Relaxed structures from a DFT study of these cases:
- a 2-atom W cluster on TiN(111), with a full layer of F in the places of the next N
- a single W adatom on TiN(111), with a full layer of F in the places of the next N
- a 3-atom W cluster on TiN(111), with a full layer of F in the places of the next N
- a 4-atom W cluster on TiN(111), with a full layer of F in the places of the next N
- a 5-atom W cluster on TiN(111), with a full layer of F in the places of the next N
- a 6-atom W cluster on TiN(111), with a full layer of F in the places of the next N

They can include metastable forms and reference structures, such as a clean host or a free molecule. Learned potentials proposed many of the starting structures, and made any amorphous part.

A slab (F12N36O12Ti48W, net moment 6 μB), relaxed in r2SCAN+rVV10 with the first 48 atoms held:
109
Lattice="10.3475 0 0 -5.1737 8.9612 0 0 0 27.9" pbc="T T F"
O 1.725 0 2
O 6.898 0 2
O -0.862 1.494 2
O 4.311 1.494 2
O 1.725 2.987 2
O 6.898 2.987 2
O -0.862 4.481 2
O 4.311 4.481 2
O -3.449 5.974 2
O 1.725 5.974 2
O -0.862 7.468 2
O 4.311 7.468 2
Ti 3.449 0 2.95
Ti 8.623 0 2.95
Ti 0.862 1.494 2.95
Ti 6.036 1.494 2.95
Ti -1.725 2.987 2.95
Ti 3.449 2.987 2.95
Ti 0.862 4.481 2.95
Ti 6.036 4.481 2.95
Ti -1.725 5.974 2.95
Ti 3.449 5.974 2.95
Ti -4.312 7.468 2.95
Ti 0.862 7.468 2.95
N 0 0 4.17
N 5.174 0 4.17
N 2.587 1.494 4.17
N 7.761 1.494 4.17
N 0 2.987 4.17
N 5.174 2.987 4.17
N -2.587 4.481 4.17
N 2.587 4.481 4.17
N 0 5.974 4.17
N 5.174 5.974 4.17
N -2.587 7.468 4.17
N 2.587 7.468 4.17
Ti 1.725 0 5.389
Ti 6.898 0 5.389
Ti -0.862 1.494 5.389
Ti 4.311 1.494 5.389
Ti 1.725 2.987 5.389
Ti 6.898 2.987 5.389
Ti -0.862 4.481 5.389
Ti 4.311 4.481 5.389
Ti -3.449 5.974 5.389
Ti 1.725 5.974 5.389
Ti -0.862 7.468 5.389
Ti 4.311 7.468 5.389
N 3.45 0.001 6.624
N 8.623 0.001 6.625
N 0.862 1.495 6.624
N 6.036 1.494 6.624
N -1.723 2.988 6.624
N 3.45 2.988 6.625
N 0.863 4.481 6.624
N 6.036 4.482 6.624
N -1.724 5.976 6.625
N 3.45 5.975 6.624
N -4.311 7.468 6.624
N 0.863 7.469 6.624
Ti 0.001 0.001 7.872
Ti 5.175 0.001 7.872
Ti 2.587 1.494 7.872
Ti 7.761 1.495 7.872
Ti 0.001 2.988 7.875
Ti 5.177 2.987 7.876
Ti -2.587 4.481 7.871
Ti 2.586 4.482 7.871
Ti 0.001 5.975 7.871
Ti 5.174 5.975 7.871
Ti -2.588 7.471 7.875
Ti 2.586 7.467 7.875
N 6.897 0.001 9.082
N -0.861 1.496 9.087
N 4.312 1.494 9.084
N 1.723 2.988 9.084
N 6.897 2.987 9.076
N -0.86 4.48 9.083
N 4.312 4.482 9.084
N -3.45 5.975 9.083
N 1.726 5.976 9.077
N -0.862 7.469 9.085
N 4.313 7.468 9.083
N -3.448 8.96 9.077
Ti 3.446 0.002 10.17
Ti 8.621 0 10.168
Ti 0.872 1.484 10.164
Ti 6.038 1.497 10.17
Ti 3.447 2.988 10.169
Ti 8.609 2.991 10.165
Ti 0.87 4.493 10.166
Ti 6.04 4.479 10.17
Ti -1.724 5.972 10.169
Ti 3.446 5.976 10.17
Ti -4.31 7.47 10.169
Ti 0.865 7.465 10.17
F 5.174 0.001 11.417
F 10.346 0 11.427
F 2.587 1.497 11.429
F 7.764 1.494 11.428
F 0 2.992 11.423
F 5.172 2.989 11.422
F -2.584 4.482 11.429
F 2.587 4.48 11.426
F -0.001 5.973 11.425
F 5.174 5.975 11.417
F -2.585 7.468 11.422
F 2.589 7.471 11.424
W -0.254 2.126 14.152

A slab (F12N36O12Ti48W, net moment 6 μB), relaxed in r2SCAN+rVV10 with the first 48 atoms held:
109
Lattice="10.3475 0 0 -5.1737 8.9612 0 0 0 27.9" pbc="T T F"
O 1.725 0 2
O 6.898 0 2
O -0.862 1.494 2
O 4.311 1.494 2
O 1.725 2.987 2
O 6.898 2.987 2
O -0.862 4.481 2
O 4.311 4.481 2
O -3.449 5.974 2
O 1.725 5.974 2
O -0.862 7.468 2
O 4.311 7.468 2
Ti 3.449 0 2.95
Ti 8.623 0 2.95
Ti 0.862 1.494 2.95
Ti 6.036 1.494 2.95
Ti -1.725 2.987 2.95
Ti 3.449 2.987 2.95
Ti 0.862 4.481 2.95
Ti 6.036 4.481 2.95
Ti -1.725 5.974 2.95
Ti 3.449 5.974 2.95
Ti -4.312 7.468 2.95
Ti 0.862 7.468 2.95
N 0 0 4.17
N 5.174 0 4.17
N 2.587 1.494 4.17
N 7.761 1.494 4.17
N 0 2.987 4.17
N 5.174 2.987 4.17
N -2.587 4.481 4.17
N 2.587 4.481 4.17
N 0 5.974 4.17
N 5.174 5.974 4.17
N -2.587 7.468 4.17
N 2.587 7.468 4.17
Ti 1.725 0 5.389
Ti 6.898 0 5.389
Ti -0.862 1.494 5.389
Ti 4.311 1.494 5.389
Ti 1.725 2.987 5.389
Ti 6.898 2.987 5.389
Ti -0.862 4.481 5.389
Ti 4.311 4.481 5.389
Ti -3.449 5.974 5.389
Ti 1.725 5.974 5.389
Ti -0.862 7.468 5.389
Ti 4.311 7.468 5.389
N 3.45 0.001 6.629
N 8.625 0 6.624
N 0.862 1.493 6.623
N 6.035 1.495 6.624
N -1.724 2.988 6.628
N 3.451 2.988 6.624
N 0.862 4.482 6.624
N 6.035 4.48 6.623
N -1.722 5.975 6.624
N 3.45 5.975 6.629
N -4.312 7.47 6.624
N 0.862 7.467 6.623
Ti 0.002 0.001 7.872
Ti 5.18 0 7.873
Ti 2.583 1.498 7.872
Ti 7.758 1.489 7.872
Ti 0.006 2.987 7.873
Ti 5.175 2.989 7.871
Ti -2.59 4.485 7.873
Ti 2.584 4.478 7.873
Ti 0.002 5.976 7.871
Ti 5.18 5.974 7.872
Ti -2.589 7.464 7.873
Ti 2.583 7.473 7.873
N 1.719 0.001 9.085
N 6.898 0 9.064
N -0.858 1.49 9.089
N 4.315 1.498 9.092
N 1.724 2.986 9.063
N 6.894 2.989 9.085
N -0.859 4.485 9.091
N 4.315 4.477 9.088
N 1.719 5.975 9.087
N 6.897 5.974 9.063
N -0.858 7.464 9.09
N 4.314 7.472 9.092
Ti 3.442 -0.001 10.168
Ti 8.6 0.005 10.172
Ti 0.875 1.51 10.172
Ti 6.054 1.48 10.17
Ti 3.426 2.99 10.172
Ti 8.619 2.985 10.17
Ti 0.879 4.461 10.17
Ti 6.048 4.499 10.172
Ti -1.75 5.976 10.169
Ti 3.447 5.97 10.17
Ti -4.297 7.451 10.172
Ti 0.877 7.486 10.17
F 0 0 11.397
F 5.164 0.009 11.432
F 2.593 1.488 11.433
F 7.764 1.499 11.438
F -0.006 2.99 11.427
F 5.174 2.987 11.397
F -2.581 4.477 11.432
F 2.59 4.488 11.438
F -0.003 5.968 11.402
F 5.167 5.976 11.428
F -2.579 7.474 11.439
F 2.595 7.463 11.434
W 0.153 7.391 14.149

A slab (F12N36O12Ti48W, net moment 0.4 μB), relaxed in r2SCAN+rVV10 with the first 48 atoms held:
109
Lattice="10.3475 0 0 -5.1737 8.9612 0 0 0 27.9" pbc="T T F"
O 1.725 0 2
O 6.898 0 2
O -0.862 1.494 2
O 4.311 1.494 2
O 1.725 2.987 2
O 6.898 2.987 2
O -0.862 4.481 2
O 4.311 4.481 2
O -3.449 5.974 2
O 1.725 5.974 2
O -0.862 7.468 2
O 4.311 7.468 2
Ti 3.449 0 2.95
Ti 8.623 0 2.95
Ti 0.862 1.494 2.95
Ti 6.036 1.494 2.95
Ti -1.725 2.987 2.95
Ti 3.449 2.987 2.95
Ti 0.862 4.481 2.95
Ti 6.036 4.481 2.95
Ti -1.725 5.974 2.95
Ti 3.449 5.974 2.95
Ti -4.312 7.468 2.95
Ti 0.862 7.468 2.95
N 0 0 4.17
N 5.174 0 4.17
N 2.587 1.494 4.17
N 7.761 1.494 4.17
N 0 2.987 4.17
N 5.174 2.987 4.17
N -2.587 4.481 4.17
N 2.587 4.481 4.17
N 0 5.974 4.17
N 5.174 5.974 4.17
N -2.587 7.468 4.17
N 2.587 7.468 4.17
Ti 1.725 0 5.389
Ti 6.898 0 5.389
Ti -0.862 1.494 5.389
Ti 4.311 1.494 5.389
Ti 1.725 2.987 5.389
Ti 6.898 2.987 5.389
Ti -0.862 4.481 5.389
Ti 4.311 4.481 5.389
Ti -3.449 5.974 5.389
Ti 1.725 5.974 5.389
Ti -0.862 7.468 5.389
Ti 4.311 7.468 5.389
N 3.46 0.002 6.628
N 8.628 0.005 6.62
N 0.878 1.514 6.622
N 6.035 1.48 6.628
N -1.722 2.985 6.619
N 3.451 2.979 6.625
N 0.862 4.486 6.625
N 6.012 4.471 6.61
N -1.734 5.974 6.62
N 3.445 5.973 6.618
N 0.864 7.454 6.619
N 6.027 7.475 6.609
Ti 7.722 4.468 7.831
Ti 5.186 5.985 7.847
Ti -2.609 7.479 7.846
Ti 0.02 0.033 7.85
Ti 2.613 1.49 7.889
Ti 7.768 1.495 7.87
Ti -0.004 2.994 7.856
Ti 5.166 2.959 7.876
Ti 2.581 4.46 7.869
Ti -0.033 5.983 7.853
Ti 2.574 7.494 7.851
Ti 0.025 8.923 7.877
N 1.718 5.979 9.025
N 6.87 5.972 9.014
N 1.732 0.028 9.055
N 4.294 1.527 9.14
N 9.479 1.478 9.077
N 1.741 3.015 9.13
N 6.887 2.972 9.056
N 4.306 4.445 9.081
N -0.875 4.483 9.076
N -0.801 7.453 9.12
N 4.341 7.497 9.053
N 1.712 8.904 9.105
Ti 6.057 1.459 10.149
Ti 8.609 2.98 10.131
Ti 6.048 4.474 10.139
Ti -1.801 5.984 10.11
Ti -4.265 7.493 10.135
Ti -1.717 8.933 10.14
Ti 0.859 1.507 10.159
Ti 3.473 5.968 10.159
Ti 3.434 8.928 10.18
Ti 0.939 4.555 10.334
Ti 3.348 3.195 10.459
Ti 1.069 7.346 10.457
F 2.573 1.414 11.386
F 7.782 1.487 11.413
F -0.085 2.958 11.376
F 5.292 2.955 11.368
F 7.749 4.459 11.375
F -0.315 5.931 11.404
F 5.357 6.019 11.357
F -2.597 7.481 11.408
F 5.17 8.949 11.394
F -0.016 8.96 11.379
W 2.379 5.284 12.197
F 3.246 3.601 12.594
F 1.514 7.008 12.555

A slab (F12N36O12Ti48W, net moment 5.9 μB), relaxed in RPBE with the first 48 atoms held:
109
Lattice="10.3475 0 0 -5.1737 8.9612 0 0 0 27.9" pbc="T T F"
O 1.725 0 2
O 6.898 0 2
O -0.862 1.494 2
O 4.311 1.494 2
O 1.725 2.987 2
O 6.898 2.987 2
O -0.862 4.481 2
O 4.311 4.481 2
O -3.449 5.974 2
O 1.725 5.974 2
O -0.862 7.468 2
O 4.311 7.468 2
Ti 3.449 0 2.95
Ti 8.623 0 2.95
Ti 0.862 1.494 2.95
Ti 6.036 1.494 2.95
Ti -1.725 2.987 2.95
Ti 3.449 2.987 2.95
Ti 0.862 4.481 2.95
Ti 6.036 4.481 2.95
Ti -1.725 5.974 2.95
Ti 3.449 5.974 2.95
Ti -4.312 7.468 2.95
Ti 0.862 7.468 2.95
N 0 0 4.17
N 5.174 0 4.17
N 2.587 1.494 4.17
N 7.761 1.494 4.17
N 0 2.987 4.17
N 5.174 2.987 4.17
N -2.587 4.481 4.17
N 2.587 4.481 4.17
N 0 5.974 4.17
N 5.174 5.974 4.17
N -2.587 7.468 4.17
N 2.587 7.468 4.17
Ti 1.725 0 5.389
Ti 6.898 0 5.389
Ti -0.862 1.494 5.389
Ti 4.311 1.494 5.389
Ti 1.725 2.987 5.389
Ti 6.898 2.987 5.389
Ti -0.862 4.481 5.389
Ti 4.311 4.481 5.389
Ti -3.449 5.974 5.389
Ti 1.725 5.974 5.389
Ti -0.862 7.468 5.389
Ti 4.311 7.468 5.389
N 3.449 0 6.663
N 8.624 0 6.659
N 0.861 1.492 6.658
N 6.035 1.495 6.658
N -1.724 2.987 6.663
N 3.451 2.987 6.659
N 0.861 4.482 6.658
N 6.035 4.479 6.658
N -1.723 5.974 6.659
N 3.449 5.974 6.663
N -4.312 7.469 6.658
N 0.862 7.467 6.658
Ti 0.001 0.001 7.926
Ti 5.18 0 7.924
Ti 2.583 1.498 7.924
Ti 7.757 1.488 7.924
Ti 0.006 2.987 7.925
Ti 5.174 2.988 7.927
Ti -2.591 4.485 7.924
Ti 2.583 4.477 7.924
Ti 0.001 5.975 7.925
Ti 5.18 5.974 7.924
Ti -2.59 7.463 7.924
Ti 2.583 7.472 7.924
N 6.898 0 9.137
N 1.724 2.987 9.137
N -3.45 5.974 9.137
N 1.72 0 9.165
N -0.859 1.49 9.168
N 4.314 1.498 9.17
N 6.893 2.987 9.165
N -0.86 4.485 9.17
N 4.314 4.477 9.168
N 1.719 5.975 9.165
N -0.859 7.464 9.167
N 4.314 7.472 9.169
Ti 8.597 0.002 10.269
Ti 0.876 1.513 10.27
Ti 6.052 1.474 10.269
Ti 3.423 2.989 10.27
Ti 8.619 2.985 10.268
Ti 0.878 4.461 10.269
Ti 6.05 4.501 10.27
Ti -1.751 5.976 10.269
Ti 3.446 5.972 10.268
Ti -4.296 7.448 10.27
Ti 0.876 7.487 10.268
Ti -1.729 8.96 10.268
F -0.001 0 11.55
F 5.174 2.986 11.55
F 2.592 1.488 11.59
F 7.764 1.499 11.592
F -0.006 2.988 11.585
F -2.582 4.476 11.589
F 2.59 4.486 11.592
F 0 5.977 11.552
F 5.167 5.975 11.585
F -2.583 7.473 11.592
F 2.589 7.463 11.59
F -0.005 8.957 11.587
W 0.09 7.311 15.336

A slab (F12N36O12Ti48W, net moment 5.9 μB), relaxed in PBEsol with the first 48 atoms held:
109
Lattice="10.3475 0 0 -5.1737 8.9612 0 0 0 27.9" pbc="T T F"
O 1.725 0 2
O 6.898 0 2
O -0.862 1.494 2
O 4.311 1.494 2
O 1.725 2.987 2
O 6.898 2.987 2
O -0.862 4.481 2
O 4.311 4.481 2
O -3.449 5.974 2
O 1.725 5.974 2
O -0.862 7.468 2
O 4.311 7.468 2
Ti 3.449 0 2.95
Ti 8.623 0 2.95
Ti 0.862 1.494 2.95
Ti 6.036 1.494 2.95
Ti -1.725 2.987 2.95
Ti 3.449 2.987 2.95
Ti 0.862 4.481 2.95
Ti 6.036 4.481 2.95
Ti -1.725 5.974 2.95
Ti 3.449 5.974 2.95
Ti -4.312 7.468 2.95
Ti 0.862 7.468 2.95
N 0 0 4.17
N 5.174 0 4.17
N 2.587 1.494 4.17
N 7.761 1.494 4.17
N 0 2.987 4.17
N 5.174 2.987 4.17
N -2.587 4.481 4.17
N 2.587 4.481 4.17
N 0 5.974 4.17
N 5.174 5.974 4.17
N -2.587 7.468 4.17
N 2.587 7.468 4.17
Ti 1.725 0 5.389
Ti 6.898 0 5.389
Ti -0.862 1.494 5.389
Ti 4.311 1.494 5.389
Ti 1.725 2.987 5.389
Ti 6.898 2.987 5.389
Ti -0.862 4.481 5.389
Ti 4.311 4.481 5.389
Ti -3.449 5.974 5.389
Ti 1.725 5.974 5.389
Ti -0.862 7.468 5.389
Ti 4.311 7.468 5.389
N 3.45 0.001 6.616
N 8.625 0 6.612
N 0.862 1.493 6.611
N 6.035 1.495 6.612
N -1.724 2.987 6.616
N 3.451 2.988 6.612
N 0.861 4.482 6.612
N 6.035 4.48 6.611
N -1.723 5.974 6.612
N 3.45 5.975 6.616
N -4.312 7.469 6.612
N 0.862 7.467 6.611
Ti 0.002 0.001 7.848
Ti 5.18 0 7.849
Ti 2.583 1.498 7.848
Ti 7.758 1.489 7.848
Ti 0.006 2.987 7.849
Ti 5.175 2.989 7.848
Ti 2.584 4.478 7.849
Ti 7.757 4.484 7.849
Ti 0.001 5.976 7.848
Ti 5.18 5.974 7.848
Ti -2.589 7.464 7.849
Ti 2.583 7.472 7.849
N 6.898 0 9.034
N 1.724 2.986 9.033
N -3.45 5.974 9.033
N 1.72 0.001 9.054
N -0.859 1.49 9.057
N 4.314 1.498 9.06
N 6.894 2.988 9.054
N -0.859 4.484 9.059
N 4.315 4.478 9.056
N 1.72 5.975 9.056
N -0.859 7.465 9.059
N 4.314 7.472 9.06
Ti 3.443 0 10.124
Ti 8.601 0.004 10.127
Ti 0.874 1.509 10.126
Ti 6.052 1.48 10.126
Ti 3.427 2.99 10.127
Ti 8.619 2.985 10.125
Ti 0.878 4.462 10.125
Ti 6.047 4.498 10.127
Ti -1.749 5.975 10.124
Ti 3.447 5.971 10.126
Ti -4.297 7.452 10.127
Ti 0.876 7.485 10.125
F 0 0 11.36
F 5.165 0.007 11.399
F 2.591 1.49 11.391
F 7.763 1.498 11.396
F -0.005 2.989 11.386
F 5.174 2.988 11.359
F -2.582 4.478 11.39
F 2.589 4.487 11.395
F -0.003 5.969 11.374
F 5.169 5.975 11.387
F -2.58 7.472 11.398
F 2.593 7.464 11.395
W 0.211 7.396 14.085

A slab (F12N36O12Ti48W2, net moment 0.2 μB), relaxed in r2SCAN+rVV10 with the first 48 atoms held:
110
Lattice="10.3475 0 0 -5.1737 8.9612 0 0 0 27.9" pbc="T T F"
O 1.725 0 2
O 6.898 0 2
O -0.862 1.494 2
O 4.311 1.494 2
O 1.725 2.987 2
O 6.898 2.987 2
O -0.862 4.481 2
O 4.311 4.481 2
O -3.449 5.974 2
O 1.725 5.974 2
O -0.862 7.468 2
O 4.311 7.468 2
Ti 3.449 0 2.95
Ti 8.623 0 2.95
Ti 0.862 1.494 2.95
Ti 6.036 1.494 2.95
Ti -1.725 2.987 2.95
Ti 3.449 2.987 2.95
Ti 0.862 4.481 2.95
Ti 6.036 4.481 2.95
Ti -1.725 5.974 2.95
Ti 3.449 5.974 2.95
Ti -4.312 7.468 2.95
Ti 0.862 7.468 2.95
N 0 0 4.17
N 5.174 0 4.17
N 2.587 1.494 4.17
N 7.761 1.494 4.17
N 0 2.987 4.17
N 5.174 2.987 4.17
N -2.587 4.481 4.17
N 2.587 4.481 4.17
N 0 5.974 4.17
N 5.174 5.974 4.17
N -2.587 7.468 4.17
N 2.587 7.468 4.17
Ti 1.725 0 5.389
Ti 6.898 0 5.389
Ti -0.862 1.494 5.389
Ti 4.311 1.494 5.389
Ti 1.725 2.987 5.389
Ti 6.898 2.987 5.389
Ti -0.862 4.481 5.389
Ti 4.311 4.481 5.389
Ti -3.449 5.974 5.389
Ti 1.725 5.974 5.389
Ti -0.862 7.468 5.389
Ti 4.311 7.468 5.389
N 3.454 0.002 6.624
N 8.624 0.004 6.632
N 0.862 1.498 6.624
N 6.036 1.494 6.621
N -1.721 2.988 6.624
N 3.451 2.991 6.632
N 0.863 4.481 6.619
N 6.034 4.484 6.624
N -1.723 5.976 6.632
N 3.453 5.976 6.624
N -4.312 7.468 6.619
N 0.861 7.473 6.624
Ti 5.179 0.009 7.872
Ti 2.585 1.487 7.87
Ti 7.751 1.501 7.874
Ti 0.004 2.995 7.87
Ti 5.185 2.983 7.874
Ti 2.58 4.489 7.871
Ti 7.756 4.473 7.869
Ti 0.01 5.973 7.87
Ti 5.178 5.982 7.87
Ti -2.594 7.476 7.87
Ti 2.583 7.463 7.87
Ti -5.163 8.959 7.871
N 1.716 0 9.036
N 6.899 2.989 9.043
N 1.728 5.967 9.036
N 6.886 0.006 9.104
N -0.858 1.503 9.105
N 4.322 1.486 9.103
N 1.715 2.992 9.093
N -0.853 4.476 9.089
N 4.317 4.489 9.105
N 6.89 5.981 9.09
N -0.856 7.478 9.108
N 4.321 7.462 9.092
Ti 3.382 0.013 10.16
Ti 0.895 1.462 10.175
Ti 6.066 1.547 10.177
Ti 3.441 2.978 10.172
Ti 8.581 3.005 10.173
Ti 0.883 4.517 10.174
Ti 6.072 4.453 10.173
Ti -1.731 5.962 10.169
Ti 3.406 5.988 10.175
Ti 0.906 7.416 10.16
Ti -4.291 7.504 10.174
Ti 3.446 8.949 10.172
F 10.337 0.008 11.438
F 7.791 1.496 11.433
F 0.002 2.992 11.376
F 5.16 3.014 11.434
F 2.598 4.475 11.437
F -0.013 5.994 11.449
F 5.177 5.979 11.376
F -2.564 7.466 11.448
F -0.021 8.926 11.438
F 2.598 1.499 11.464
F -2.577 4.497 11.466
F 2.586 7.48 11.464
W -0.028 8.916 13.779
W 6.139 1.621 14.61

A slab (F12N36O12Ti48W2, net moment 0.3 μB), relaxed in r2SCAN+rVV10 with the first 48 atoms held:
110
Lattice="10.3475 0 0 -5.1737 8.9612 0 0 0 27.9" pbc="T T F"
O 1.725 0 2
O 6.898 0 2
O -0.862 1.494 2
O 4.311 1.494 2
O 1.725 2.987 2
O 6.898 2.987 2
O -0.862 4.481 2
O 4.311 4.481 2
O -3.449 5.974 2
O 1.725 5.974 2
O -0.862 7.468 2
O 4.311 7.468 2
Ti 3.449 0 2.95
Ti 8.623 0 2.95
Ti 0.862 1.494 2.95
Ti 6.036 1.494 2.95
Ti -1.725 2.987 2.95
Ti 3.449 2.987 2.95
Ti 0.862 4.481 2.95
Ti 6.036 4.481 2.95
Ti -1.725 5.974 2.95
Ti 3.449 5.974 2.95
Ti -4.312 7.468 2.95
Ti 0.862 7.468 2.95
N 0 0 4.17
N 5.174 0 4.17
N 2.587 1.494 4.17
N 7.761 1.494 4.17
N 0 2.987 4.17
N 5.174 2.987 4.17
N -2.587 4.481 4.17
N 2.587 4.481 4.17
N 0 5.974 4.17
N 5.174 5.974 4.17
N -2.587 7.468 4.17
N 2.587 7.468 4.17
Ti 1.725 0 5.389
Ti 6.898 0 5.389
Ti -0.862 1.494 5.389
Ti 4.311 1.494 5.389
Ti 1.725 2.987 5.389
Ti 6.898 2.987 5.389
Ti -0.862 4.481 5.389
Ti 4.311 4.481 5.389
Ti -3.449 5.974 5.389
Ti 1.725 5.974 5.389
Ti -0.862 7.468 5.389
Ti 4.311 7.468 5.389
N 3.448 0.004 6.623
N 8.623 0.001 6.621
N 0.867 1.496 6.624
N 6.039 1.497 6.632
N -1.725 2.991 6.624
N 3.449 2.988 6.621
N 0.864 4.483 6.633
N 6.041 4.483 6.624
N -1.725 5.973 6.621
N 3.448 5.979 6.623
N -4.31 7.471 6.632
N 0.866 7.468 6.624
Ti -0.008 0.012 7.873
Ti 2.592 1.5 7.869
Ti 7.775 1.494 7.872
Ti -0.006 2.978 7.872
Ti 5.168 2.998 7.871
Ti -2.583 4.485 7.872
Ti 2.6 4.48 7.872
Ti -0.008 5.983 7.872
Ti 5.169 5.968 7.87
Ti -2.575 7.466 7.871
Ti 2.59 7.475 7.869
Ti -0.004 8.953 7.867
N -0.863 1.494 9.047
N 4.31 4.48 9.042
N -0.864 7.468 9.041
N 1.731 0.009 9.105
N 4.296 1.497 9.085
N 1.733 2.981 9.095
N 6.906 2.995 9.111
N -0.872 4.482 9.094
N -3.44 5.967 9.094
N 1.732 5.986 9.102
N 4.302 7.472 9.09
N 1.733 8.956 9.095
Ti 8.654 0.025 10.166
Ti 0.818 1.503 10.176
Ti 6.009 1.484 10.152
Ti -1.683 2.964 10.179
Ti 3.472 3.025 10.174
Ti 0.86 4.478 10.167
Ti 5.988 4.493 10.176
Ti 3.485 5.94 10.175
Ti -1.7 6.013 10.173
Ti 0.814 7.478 10.173
Ti 6.031 7.458 10.171
Ti -1.69 8.927 10.175
F 2.591 1.496 11.376
F -2.589 4.491 11.37
F 2.574 4.489 11.439
F 0.015 5.967 11.444
F -2.598 7.476 11.437
F 2.586 7.478 11.381
F -5.16 8.95 11.439
F 5.194 0.022 11.47
F 7.706 1.473 11.506
F 0.034 3.014 11.462
F 5.197 2.968 11.451
F 5.183 5.989 11.46
W 7.665 1.657 13.832
W -1.05 2.787 14.549

A slab (F12N36O12Ti48W2, net moment 0.3 μB), relaxed in r2SCAN+rVV10 with the first 48 atoms held:
110
Lattice="10.3475 0 0 -5.1737 8.9612 0 0 0 27.9" pbc="T T F"
O 1.725 0 2
O 6.898 0 2
O -0.862 1.494 2
O 4.311 1.494 2
O 1.725 2.987 2
O 6.898 2.987 2
O -0.862 4.481 2
O 4.311 4.481 2
O -3.449 5.974 2
O 1.725 5.974 2
O -0.862 7.468 2
O 4.311 7.468 2
Ti 3.449 0 2.95
Ti 8.623 0 2.95
Ti 0.862 1.494 2.95
Ti 6.036 1.494 2.95
Ti -1.725 2.987 2.95
Ti 3.449 2.987 2.95
Ti 0.862 4.481 2.95
Ti 6.036 4.481 2.95
Ti -1.725 5.974 2.95
Ti 3.449 5.974 2.95
Ti -4.312 7.468 2.95
Ti 0.862 7.468 2.95
N 0 0 4.17
N 5.174 0 4.17
N 2.587 1.494 4.17
N 7.761 1.494 4.17
N 0 2.987 4.17
N 5.174 2.987 4.17
N -2.587 4.481 4.17
N 2.587 4.481 4.17
N 0 5.974 4.17
N 5.174 5.974 4.17
N -2.587 7.468 4.17
N 2.587 7.468 4.17
Ti 1.725 0 5.389
Ti 6.898 0 5.389
Ti -0.862 1.494 5.389
Ti 4.311 1.494 5.389
Ti 1.725 2.987 5.389
Ti 6.898 2.987 5.389
Ti -0.862 4.481 5.389
Ti 4.311 4.481 5.389
Ti -3.449 5.974 5.389
Ti 1.725 5.974 5.389
Ti -0.862 7.468 5.389
Ti 4.311 7.468 5.389
N 3.45 0.003 6.622
N 8.623 0.001 6.621
N 0.865 1.495 6.624
N 6.039 1.497 6.627
N -1.725 2.99 6.622
N 3.45 2.989 6.621
N 0.864 4.484 6.627
N 6.04 4.483 6.624
N -1.725 5.976 6.621
N 3.449 5.977 6.623
N -4.311 7.47 6.627
N 0.865 7.47 6.624
Ti 10.343 0.004 7.872
Ti 2.591 1.498 7.869
Ti 7.769 1.494 7.873
Ti -0.002 2.985 7.869
Ti 5.171 2.992 7.871
Ti -2.582 4.484 7.871
Ti 2.594 4.481 7.871
Ti -0.004 5.979 7.871
Ti 5.17 5.971 7.872
Ti -2.581 7.469 7.871
Ti 2.59 7.471 7.871
Ti -0.003 8.96 7.87
N 1.729 0.003 9.092
N 6.904 0 9.09
N 4.308 1.494 9.082
N 9.481 1.494 9.064
N 1.73 2.986 9.094
N 6.908 2.991 9.098
N -0.871 4.484 9.081
N 4.312 4.483 9.065
N -3.446 5.972 9.091
N 1.73 5.981 9.093
N -0.864 7.468 9.064
N 4.305 7.466 9.086
Ti 0.848 4.492 10.15
Ti 8.638 0.014 10.171
Ti 0.839 1.488 10.156
Ti 6.029 1.492 10.17
Ti -1.706 2.975 10.175
Ti 3.474 2.999 10.158
Ti 6.014 4.485 10.172
Ti -1.713 5.991 10.17
Ti 3.47 5.964 10.174
Ti 0.84 7.477 10.17
Ti 6.028 7.466 10.17
Ti -1.703 8.945 10.169
F 0.013 0.007 11.439
F 5.179 0.009 11.445
F 2.58 1.507 11.422
F 7.758 1.499 11.426
F 5.174 2.986 11.44
F -2.584 4.482 11.401
F 0.007 5.977 11.427
F 5.179 5.981 11.445
F -2.593 7.475 11.426
F 2.587 7.468 11.4
F 0.053 2.992 11.515
F 2.564 4.454 11.485
W 1.419 3.363 13.581
W 0.64 4.379 15.255
